Relaxed structures from a DFT study of the reaction O-H* + O-BCl2* → (O)2BCl* + HCl (later ligand exchange; following O-H* + BCl3 → O-BCl2* + HCl; the grafted B is bonded to one O and one OH of the surface) on amorphous InGaZnO4 with 6.9 OH per nm²

They can include metastable forms and reference structures, such as a clean host or a free molecule. Learned potentials proposed many of the starting structures, and made any amorphous part.

A slab (BCl2Ga12H13In12O55Zn12), relaxed in r2SCAN+rVV10 with the first 49 atoms held:
107
Lattice="10.829 0 0 0.3179 10.7511 0 0 0 27.5" pbc="T T F"
H 6.159 1.301 6.038
H 9.985 6.903 6
O 6.706 1.677 6.732
H 1.831 8.44 6.737
O 10.09 6.826 6.95
O 8.868 9.608 7.05
H 6.772 5.285 7.134
O 2.513 8.651 7.381
H 3.297 10.146 7.561
Zn 3.717 7.121 7.902
Zn 6.086 3.032 8.03
O 6.423 4.947 7.963
O 2.601 5.678 8.016
In 7.698 0.346 8.124
Zn 0.766 6.134 8.088
Ga 9.493 8.29 8.071
O 3.888 10.652 8.162
O 5.386 7.717 8.442
O 4.489 2.702 9.114
O 0.259 7.92 9.051
O 1.716 3.176 9.243
Zn 1.709 9.127 9.236
Ga 4.83 9.322 9.173
O 7.258 2.042 9.269
In 2.622 1.39 9.402
H 9.552 5.044 9.396
O 10.501 5.272 9.447
O 6.345 10.305 9.376
O 8.415 7.617 9.45
In 3.377 4.463 9.578
In 6.727 6.307 9.645
O 9.246 10.389 9.787
O 0.994 0.127 9.881
O 3.435 8.629 10.243
In 5.629 1.426 10.6
O 8.09 4.944 10.619
O 4.987 5.459 10.582
Ga 10.218 0.599 10.681
O 9.913 2.411 10.734
Zn 8.079 2.971 10.749
In 10.23 7.105 10.838
In 7.68 9.351 10.783
In 0.573 3.853 10.89
O 3.678 0.929 11.12
O 2.184 5.177 11.183
Zn 4.381 7.154 11.381
O 6.287 7.765 11.385
O 6.467 2.804 11.964
Zn 2.419 8.977 11.968
O 0.557 8.495 11.92
O 6.574 0.066 11.974
O 1.541 2.343 12.102
O 10.403 5.543 12.205
Zn 5.665 4.567 12.294
Ga 8.68 4.993 12.432
O 9.976 0.325 12.535
O 8.754 8.311 12.489
Ga 2.897 1.186 12.865
O 3.326 7.33 12.915
O 8.885 3.297 13.136
Ga 7.087 7.531 13.058
Ga 10.267 9.326 13.125
O 7.169 5.712 13.196
In 2.313 5.446 13.277
O 3.073 10.098 13.319
In 10.751 2.202 13.417
In 6.537 1.269 13.593
O 4.257 4.608 13.664
O 4.448 1.657 13.873
Zn 4.15 8.621 14.173
O 6.068 8.398 14.28
O 1.625 1.309 14.448
O 0.985 4.065 14.482
Ga 4.729 3.243 14.769
O 1.302 6.612 14.81
Ga 8.386 3.418 14.949
O 10.737 9.597 14.916
O 7.45 0.031 15.024
O 6.599 2.948 14.997
Zn 1.878 10.26 15.156
H 1.867 7.264 15.281
O 9.736 2.182 15.36
O 9.097 5.044 15.365
Zn 9.236 0.359 15.62
Ga 0.197 5.33 15.703
O 2.913 8.687 15.704
Ga 6.978 9.244 15.665
In 1.478 2.547 16.069
O 8.397 8.149 16.061
O 3.61 3.12 16.271
Zn 10.433 8.374 16.416
H 3.386 8.804 16.539
Ga 8.501 6.364 16.574
O 1.1 0.665 16.938
H 3.714 3.824 16.921
O 5.647 9.466 16.876
O 10.317 6.552 16.971
O 0.955 4.241 17.14
H 5.66 10.33 17.295
O 7.091 5.685 17.439
O 9.653 0.365 17.589
H 6.589 6.368 17.894
B 0.246 0.345 17.958
H 0.498 4.258 17.987
H 9.062 0.208 18.331
Cl 0.82 9.074 18.298
Cl 0.503 1.214 19.568

A slab (BCl2Ga12H13In12O55Zn12), relaxed in r2SCAN+rVV10 with the first 49 atoms held:
107
Lattice="10.829 0 0 0.3179 10.7511 0 0 0 27.5" pbc="T T F"
H 6.159 1.301 6.038
H 9.985 6.903 6
O 6.706 1.677 6.732
H 1.831 8.44 6.737
O 10.09 6.826 6.95
O 8.868 9.608 7.05
H 6.772 5.285 7.134
O 2.513 8.651 7.381
H 3.297 10.146 7.561
Zn 3.717 7.121 7.902
Zn 6.086 3.032 8.03
O 6.423 4.947 7.963
O 2.601 5.678 8.016
In 7.698 0.346 8.124
Zn 0.766 6.134 8.088
Ga 9.493 8.29 8.071
O 3.888 10.652 8.162
O 5.386 7.717 8.442
O 4.489 2.702 9.114
O 0.259 7.92 9.051
O 1.716 3.176 9.243
Zn 1.709 9.127 9.236
Ga 4.83 9.322 9.173
O 7.258 2.042 9.269
In 2.622 1.39 9.402
H 9.552 5.044 9.396
O 10.501 5.272 9.447
O 6.345 10.305 9.376
O 8.415 7.617 9.45
In 3.377 4.463 9.578
In 6.727 6.307 9.645
O 9.246 10.389 9.787
O 0.994 0.127 9.881
O 3.435 8.629 10.243
In 5.629 1.426 10.6
O 8.09 4.944 10.619
O 4.987 5.459 10.582
Ga 10.218 0.599 10.681
O 9.913 2.411 10.734
Zn 8.079 2.971 10.749
In 10.23 7.105 10.838
In 7.68 9.351 10.783
In 0.573 3.853 10.89
O 3.678 0.929 11.12
O 2.184 5.177 11.183
Zn 4.381 7.154 11.381
O 6.287 7.765 11.385
O 6.467 2.804 11.964
Zn 2.419 8.977 11.968
O 0.561 8.509 11.882
O 6.591 0.077 11.974
O 1.545 2.353 12.101
O 10.397 5.538 12.207
Zn 5.66 4.565 12.306
Ga 8.677 4.979 12.436
O 9.967 0.344 12.53
O 8.759 8.307 12.468
Ga 2.901 1.192 12.866
O 3.311 7.318 12.908
Ga 7.095 7.531 13.06
Ga 10.266 9.334 13.078
O 8.895 3.303 13.198
O 7.178 5.712 13.211
In 2.305 5.425 13.285
O 3.077 10.097 13.32
In 10.761 2.215 13.43
In 6.55 1.276 13.598
O 4.254 4.594 13.676
O 4.458 1.648 13.872
O 6.051 8.432 14.237
Zn 4.136 8.591 14.177
O 1.628 1.327 14.439
O 0.958 4.056 14.509
Ga 4.712 3.225 14.789
O 1.316 6.586 14.823
O 10.773 9.592 14.837
O 7.46 0.035 15.041
O 6.597 2.95 15.014
Ga 8.395 3.403 15.013
Zn 1.907 10.252 15.114
H 1.868 7.268 15.274
O 9.746 2.151 15.431
O 9.116 5.003 15.507
Zn 9.266 0.329 15.609
Ga 6.968 9.238 15.638
O 2.88 8.635 15.688
Ga 0.214 5.342 15.75
O 8.367 8.083 15.907
In 1.415 2.507 16.106
O 3.569 3.098 16.271
Zn 10.37 8.404 16.296
Ga 8.516 6.38 16.63
H 3.287 8.728 16.56
O 1.145 0.558 16.874
H 3.677 3.79 16.933
O 5.69 9.37 16.909
O 10.353 6.658 16.983
O 0.937 4.227 17.174
H 5.655 10.22 17.355
O 10.171 10.267 17.408
O 7.151 5.778 17.605
B 0.403 0.079 17.931
H 0.45 4.193 18.005
H 6.618 6.498 17.957
H 9.557 10.207 18.151
Cl 1.505 9.325 18.746
Cl 10.781 1.407 19.182

A slab (BCl2Ga12H13In12O55Zn12), relaxed in r2SCAN+rVV10 with the first 49 atoms held:
107
Lattice="10.829 0 0 0.3179 10.7511 0 0 0 27.5" pbc="T T F"
H 6.159 1.301 6.038
H 9.985 6.903 6
O 6.706 1.677 6.732
H 1.831 8.44 6.737
O 10.09 6.826 6.95
O 8.868 9.608 7.05
H 6.772 5.285 7.134
O 2.513 8.651 7.381
H 3.297 10.146 7.561
Zn 3.717 7.121 7.902
Zn 6.086 3.032 8.03
O 6.423 4.947 7.963
O 2.601 5.678 8.016
In 7.698 0.346 8.124
Zn 0.766 6.134 8.088
Ga 9.493 8.29 8.071
O 3.888 10.652 8.162
O 5.386 7.717 8.442
O 4.489 2.702 9.114
O 0.259 7.92 9.051
O 1.716 3.176 9.243
Zn 1.709 9.127 9.236
Ga 4.83 9.322 9.173
O 7.258 2.042 9.269
In 2.622 1.39 9.402
H 9.552 5.044 9.396
O 10.501 5.272 9.447
O 6.345 10.305 9.376
O 8.415 7.617 9.45
In 3.377 4.463 9.578
In 6.727 6.307 9.645
O 9.246 10.389 9.787
O 0.994 0.127 9.881
O 3.435 8.629 10.243
In 5.629 1.426 10.6
O 8.09 4.944 10.619
O 4.987 5.459 10.582
Ga 10.218 0.599 10.681
O 9.913 2.411 10.734
Zn 8.079 2.971 10.749
In 10.23 7.105 10.838
In 7.68 9.351 10.783
In 0.573 3.853 10.89
O 3.678 0.929 11.12
O 2.184 5.177 11.183
Zn 4.381 7.154 11.381
O 6.287 7.765 11.385
O 6.467 2.804 11.964
Zn 2.419 8.977 11.968
O 0.574 8.494 11.889
O 6.589 0.078 11.982
O 1.532 2.353 12.123
O 10.401 5.532 12.213
Zn 5.666 4.576 12.289
Ga 8.683 4.964 12.432
O 8.783 8.321 12.395
O 9.965 0.338 12.52
Ga 2.89 1.191 12.868
O 3.293 7.314 12.901
Ga 7.15 7.525 13.07
Ga 10.288 9.332 13.085
O 8.906 3.285 13.193
O 7.185 5.701 13.209
In 2.284 5.436 13.277
O 3.044 10.106 13.336
In 10.753 2.163 13.458
In 6.518 1.279 13.594
O 4.243 4.611 13.645
O 4.436 1.665 13.89
O 5.995 8.497 14.136
Zn 4.083 8.593 14.161
O 1.644 1.349 14.472
O 0.941 4.064 14.533
Ga 4.717 3.263 14.767
O 1.281 6.598 14.815
O 10.819 9.655 14.826
O 6.581 2.949 15.009
Ga 8.382 3.338 14.992
O 7.397 0.088 15.114
O 8.458 7.915 15.181
Zn 1.903 10.306 15.207
H 1.836 7.284 15.253
O 9.717 2.104 15.442
Ga 7.134 9.158 15.401
O 9.074 4.921 15.544
Ga 0.172 5.352 15.744
O 2.875 8.657 15.722
Zn 9.23 0.319 15.802
In 1.518 2.59 16.103
Zn 10.34 8.415 16.209
O 3.62 3.231 16.284
Ga 8.438 6.449 16.351
H 3.263 8.547 16.601
H 3.708 4.002 16.86
O 10.223 6.685 16.907
O 1.404 0.699 17.001
O 6.208 8.886 17.026
O 6.81 6.507 17.087
O 0.934 4.303 17.179
O 9.871 9.957 17.348
H 6.128 9.632 17.632
H 0.736 0.462 17.655
B 6.336 7.549 17.842
H 0.526 4.384 18.045
H 9.223 9.768 18.038
Cl 4.594 7.241 18.472
Cl 7.502 8.076 19.264

A slab (BCl2Ga12H13In12O55Zn12), relaxed in r2SCAN+rVV10 with the first 49 atoms held:
107
Lattice="10.829 0 0 0.3179 10.7511 0 0 0 27.5" pbc="T T F"
H 6.159 1.301 6.038
H 9.985 6.903 6
O 6.706 1.677 6.732
H 1.832 8.44 6.737
O 10.09 6.826 6.95
O 8.868 9.608 7.05
H 6.772 5.285 7.134
O 2.513 8.651 7.381
H 3.297 10.146 7.561
Zn 3.717 7.121 7.902
Zn 6.086 3.032 8.03
O 6.423 4.947 7.963
O 2.601 5.678 8.016
In 7.698 0.346 8.124
Zn 0.766 6.134 8.088
Ga 9.493 8.29 8.071
O 3.888 10.652 8.162
O 5.386 7.717 8.442
O 4.489 2.702 9.114
O 0.259 7.92 9.051
O 1.716 3.176 9.243
Zn 1.709 9.127 9.236
Ga 4.83 9.322 9.173
O 7.258 2.042 9.269
In 2.622 1.39 9.402
H 9.552 5.044 9.396
O 10.501 5.272 9.447
O 8.415 7.617 9.45
O 6.345 10.305 9.376
In 3.377 4.463 9.578
In 6.727 6.307 9.645
O 9.246 10.39 9.787
O 0.994 0.127 9.881
O 3.435 8.628 10.243
In 5.629 1.426 10.6
O 8.09 4.944 10.619
O 4.987 5.459 10.582
Ga 10.218 0.599 10.681
O 9.913 2.411 10.734
Zn 8.079 2.971 10.749
In 10.23 7.105 10.838
In 7.68 9.351 10.783
In 0.573 3.853 10.89
O 3.678 0.929 11.12
O 2.184 5.177 11.183
Zn 4.381 7.154 11.381
O 6.286 7.765 11.385
O 6.467 2.804 11.964
Zn 2.419 8.978 11.968
O 0.558 8.495 11.92
O 6.576 0.067 11.975
O 1.539 2.344 12.102
O 10.403 5.543 12.205
Zn 5.666 4.566 12.294
Ga 8.681 4.994 12.431
O 9.975 0.324 12.535
O 8.754 8.311 12.489
Ga 2.896 1.186 12.865
O 3.324 7.329 12.913
O 8.886 3.299 13.136
Ga 7.088 7.532 13.058
Ga 10.267 9.325 13.125
O 7.17 5.712 13.195
In 2.311 5.447 13.276
O 3.076 10.098 13.318
In 10.749 2.2 13.418
In 6.534 1.267 13.596
O 4.256 4.609 13.662
O 4.446 1.659 13.872
Zn 4.151 8.618 14.172
O 6.069 8.398 14.278
O 1.623 1.309 14.444
O 0.984 4.064 14.483
Ga 4.73 3.245 14.768
O 1.298 6.61 14.807
Ga 8.385 3.42 14.949
O 10.732 9.597 14.917
O 7.433 0.032 15.043
O 6.598 2.952 14.993
Zn 1.876 10.26 15.154
H 1.863 7.267 15.273
O 9.729 2.178 15.36
O 9.096 5.047 15.366
Zn 9.226 0.355 15.624
Ga 0.195 5.33 15.703
O 2.901 8.677 15.693
Ga 6.967 9.239 15.677
In 1.484 2.549 16.065
O 8.393 8.154 16.079
O 3.613 3.122 16.27
Zn 10.437 8.376 16.421
H 3.373 8.78 16.53
Ga 8.501 6.365 16.58
O 1.111 0.666 16.932
H 3.717 3.826 16.921
O 5.609 9.414 16.868
O 10.318 6.555 16.972
O 0.952 4.238 17.14
H 5.588 10.258 17.326
O 7.097 5.673 17.441
O 9.669 0.338 17.588
H 6.59 6.348 17.902
B 0.264 0.335 17.954
H 0.494 4.25 17.986
H 9.082 0.189 18.335
Cl 0.869 9.069 18.287
Cl 0.515 1.205 19.565

A slab (BClGa12H12In12O55Zn12), relaxed in r2SCAN+rVV10 with the first 49 atoms held:
105
Lattice="10.829 0 0 0.3179 10.7511 0 0 0 27.5" pbc="T T F"
H 6.159 1.301 6.038
H 9.985 6.903 6
O 6.706 1.677 6.732
H 1.832 8.44 6.737
O 10.09 6.826 6.95
O 8.868 9.608 7.05
H 6.772 5.285 7.134
O 2.513 8.651 7.381
H 3.297 10.146 7.561
Zn 3.717 7.121 7.902
Zn 6.086 3.032 8.03
O 6.423 4.947 7.963
O 2.601 5.678 8.016
In 7.698 0.346 8.124
Zn 0.766 6.134 8.088
Ga 9.493 8.29 8.071
O 3.888 10.652 8.162
O 5.386 7.717 8.442
O 4.489 2.702 9.114
O 0.259 7.92 9.051
O 1.716 3.176 9.243
Zn 1.709 9.127 9.236
Ga 4.83 9.322 9.173
O 7.258 2.042 9.269
In 2.622 1.39 9.402
H 9.552 5.044 9.396
O 10.501 5.272 9.447
O 8.415 7.617 9.45
O 6.345 10.305 9.376
In 3.377 4.463 9.578
In 6.727 6.307 9.645
O 9.246 10.39 9.787
O 0.994 0.127 9.881
O 3.435 8.628 10.243
In 5.629 1.426 10.6
O 8.09 4.944 10.619
O 4.987 5.459 10.582
Ga 10.218 0.599 10.681
O 9.913 2.411 10.734
Zn 8.079 2.971 10.749
In 10.23 7.105 10.838
In 7.68 9.351 10.783
In 0.573 3.853 10.89
O 3.678 0.929 11.12
O 2.184 5.177 11.183
Zn 4.381 7.154 11.381
O 6.286 7.765 11.385
O 6.467 2.804 11.964
Zn 2.419 8.978 11.968
O 0.554 8.525 11.868
O 6.584 0.079 11.981
O 1.547 2.355 12.199
O 10.404 5.534 12.2
Zn 5.668 4.569 12.302
Ga 8.682 4.982 12.436
O 9.98 0.352 12.528
O 8.751 8.297 12.454
Ga 2.921 1.218 12.862
O 3.322 7.349 12.913
Ga 7.089 7.532 13.058
Ga 10.238 9.336 13.072
O 8.889 3.308 13.197
O 7.176 5.714 13.202
In 2.308 5.433 13.282
O 3.063 10.136 13.294
In 10.747 2.204 13.509
In 6.567 1.299 13.601
O 4.253 4.612 13.659
O 4.447 1.673 13.877
O 6.067 8.444 14.241
Zn 4.157 8.608 14.192
O 0.954 4.073 14.521
O 1.539 1.27 14.643
Ga 4.712 3.256 14.79
O 1.301 6.625 14.756
O 10.739 9.549 14.814
Zn 1.815 10.137 14.888
O 7.488 0.07 15.036
O 6.587 2.989 15.002
Ga 8.38 3.465 15.013
H 1.829 7.305 15.23
O 9.107 5.089 15.447
O 9.699 2.213 15.461
Ga 6.938 9.309 15.649
Zn 9.259 0.378 15.73
Ga 0.199 5.428 15.713
O 2.852 8.682 15.667
O 8.306 8.177 16.064
In 1.417 2.622 16.182
O 3.583 3.169 16.277
Zn 10.297 8.561 16.502
H 3.286 8.868 16.512
Ga 8.516 6.431 16.633
O 5.502 9.548 16.726
H 3.713 3.869 16.926
O 10.343 6.731 16.962
O 1.001 4.431 17.154
H 5.535 10.334 17.278
O 10.415 10.351 17.312
O 7.201 5.682 17.584
O 1.025 1.249 17.659
B 0.459 0.065 17.802
H 0.579 4.535 18.012
H 6.688 6.331 18.073
Cl 1.711 9.529 18.734

A slab (BClGa12H12In12O55Zn12), relaxed in r2SCAN+rVV10 with the first 49 atoms held:
105
Lattice="10.829 0 0 0.3179 10.7511 0 0 0 27.5" pbc="T T F"
H 6.159 1.301 6.038
H 9.985 6.903 6
O 6.706 1.677 6.732
H 1.832 8.44 6.737
O 10.09 6.826 6.95
O 8.868 9.608 7.05
H 6.772 5.285 7.134
O 2.513 8.651 7.381
H 3.297 10.146 7.561
Zn 3.717 7.121 7.902
Zn 6.086 3.032 8.03
O 6.423 4.947 7.963
O 2.601 5.678 8.016
In 7.698 0.346 8.124
Zn 0.766 6.134 8.088
Ga 9.493 8.29 8.071
O 3.888 10.652 8.162
O 5.386 7.717 8.442
O 4.489 2.702 9.114
O 0.259 7.92 9.051
O 1.716 3.176 9.243
Zn 1.709 9.127 9.236
Ga 4.83 9.322 9.173
O 7.258 2.042 9.269
In 2.622 1.39 9.402
H 9.552 5.044 9.396
O 10.501 5.272 9.447
O 8.415 7.617 9.45
O 6.345 10.305 9.376
In 3.377 4.463 9.578
In 6.727 6.307 9.645
O 9.246 10.39 9.787
O 0.994 0.127 9.881
O 3.435 8.628 10.243
In 5.629 1.426 10.6
O 8.09 4.944 10.619
O 4.987 5.459 10.582
Ga 10.218 0.599 10.681
O 9.913 2.411 10.734
Zn 8.079 2.971 10.749
In 10.23 7.105 10.838
In 7.68 9.351 10.783
In 0.573 3.853 10.89
O 3.678 0.929 11.12
O 2.184 5.177 11.183
Zn 4.381 7.154 11.381
O 6.286 7.765 11.385
O 6.467 2.804 11.964
Zn 2.419 8.978 11.968
O 0.561 8.509 11.87
O 6.584 0.075 11.975
O 1.539 2.355 12.132
O 10.404 5.542 12.208
Zn 5.675 4.572 12.295
Ga 8.684 4.982 12.436
O 9.967 0.343 12.525
O 8.756 8.308 12.466
Ga 2.901 1.197 12.868
O 3.305 7.326 12.903
Ga 7.091 7.536 13.064
Ga 10.272 9.33 13.075
O 8.908 3.312 13.203
O 7.187 5.716 13.213
In 2.316 5.427 13.284
O 3.052 10.112 13.317
In 10.755 2.192 13.459
In 6.547 1.272 13.599
O 4.27 4.61 13.667
O 4.453 1.665 13.876
O 6.024 8.415 14.239
Zn 4.11 8.611 14.164
O 1.633 1.323 14.487
O 0.972 4.067 14.522
Ga 4.749 3.248 14.774
O 10.778 9.576 14.82
O 1.394 6.568 14.867
O 7.406 0.015 15.047
O 6.614 2.955 15.006
Ga 8.413 3.402 15.02
Zn 1.862 10.251 15.127
H 1.903 7.27 15.323
O 9.717 2.107 15.42
O 9.141 5 15.529
Zn 9.196 0.282 15.642
O 2.929 8.721 15.746
Ga 6.919 9.22 15.653
Ga 0.231 5.371 15.767
O 8.331 8.089 15.929
In 1.52 2.57 16.099
O 3.638 3.146 16.286
Zn 10.296 8.52 16.42
H 3.512 8.902 16.5
Ga 8.534 6.389 16.635
H 3.765 3.842 16.94
O 5.583 9.387 16.871
O 1.172 0.661 17.023
O 10.367 6.709 16.969
O 0.954 4.251 17.192
O 10.229 10.262 17.381
H 5.692 10.143 17.454
O 7.195 5.747 17.628
B 0.013 0.45 17.678
H 0.421 4.149 17.99
H 6.672 6.452 18.022
Cl 10.414 1.633 19.005

A slab (BClGa12H12In12O55Zn12), relaxed in r2SCAN+rVV10 with the first 49 atoms held:
105
Lattice="10.829 0 0 0.3179 10.7511 0 0 0 27.5" pbc="T T F"
H 6.159 1.301 6.038
H 9.985 6.903 6
O 6.706 1.677 6.732
H 1.832 8.44 6.737
O 10.09 6.826 6.95
O 8.868 9.608 7.05
H 6.772 5.285 7.134
O 2.513 8.651 7.381
H 3.297 10.146 7.561
Zn 3.717 7.121 7.902
Zn 6.086 3.032 8.03
O 6.423 4.947 7.963
O 2.601 5.678 8.016
In 7.698 0.346 8.124
Zn 0.766 6.134 8.088
Ga 9.493 8.29 8.071
O 3.888 10.652 8.162
O 5.386 7.717 8.442
O 4.489 2.702 9.114
O 0.259 7.92 9.051
O 1.716 3.176 9.243
Zn 1.709 9.127 9.236
Ga 4.83 9.322 9.173
O 7.258 2.042 9.269
In 2.622 1.39 9.402
H 9.552 5.044 9.396
O 10.501 5.272 9.447
O 8.415 7.617 9.45
O 6.345 10.305 9.376
In 3.377 4.463 9.578
In 6.727 6.307 9.645
O 9.246 10.39 9.787
O 0.994 0.127 9.881
O 3.435 8.628 10.243
In 5.629 1.426 10.6
O 8.09 4.944 10.619
O 4.987 5.459 10.582
Ga 10.218 0.599 10.681
O 9.913 2.411 10.734
Zn 8.079 2.971 10.749
In 10.23 7.105 10.838
In 7.68 9.351 10.783
In 0.573 3.853 10.89
O 3.678 0.929 11.12
O 2.184 5.177 11.183
Zn 4.381 7.154 11.381
O 6.286 7.765 11.385
O 6.467 2.804 11.964
Zn 2.419 8.978 11.968
O 0.562 8.509 11.869
O 6.583 0.074 11.975
O 1.538 2.356 12.133
O 10.404 5.542 12.209
Zn 5.676 4.572 12.295
Ga 8.684 4.982 12.436
O 9.966 0.343 12.525
O 8.756 8.308 12.465
Ga 2.901 1.197 12.868
O 3.304 7.325 12.903
Ga 7.092 7.536 13.064
Ga 10.272 9.33 13.075
O 8.909 3.313 13.203
O 7.187 5.716 13.213
In 2.316 5.426 13.285
O 3.051 10.112 13.317
In 10.754 2.19 13.46
In 6.546 1.271 13.6
O 4.269 4.609 13.667
O 4.453 1.666 13.874
O 6.024 8.417 14.237
Zn 4.109 8.609 14.163
O 1.633 1.323 14.487
O 0.973 4.067 14.525
Ga 4.749 3.248 14.773
O 10.782 9.577 14.818
O 1.392 6.57 14.866
O 7.406 0.015 15.05
O 6.614 2.954 15.006
Ga 8.414 3.4 15.019
Zn 1.866 10.251 15.127
H 1.905 7.268 15.324
O 9.716 2.105 15.42
O 9.14 4.996 15.532
Zn 9.195 0.28 15.646
O 2.934 8.723 15.747
Ga 6.922 9.217 15.651
Ga 0.232 5.369 15.769
O 8.338 8.085 15.912
In 1.521 2.57 16.099
O 3.639 3.144 16.286
Zn 10.301 8.517 16.411
H 3.519 8.903 16.5
Ga 8.533 6.391 16.631
O 5.596 9.365 16.882
O 1.173 0.659 17.021
H 3.775 3.828 16.95
O 10.366 6.708 16.969
O 0.95 4.247 17.195
O 10.231 10.258 17.379
H 5.719 10.099 17.491
O 7.187 5.768 17.626
B 0.017 0.444 17.68
H 0.415 4.146 17.991
H 6.66 6.483 17.993
Cl 10.424 1.619 19.014
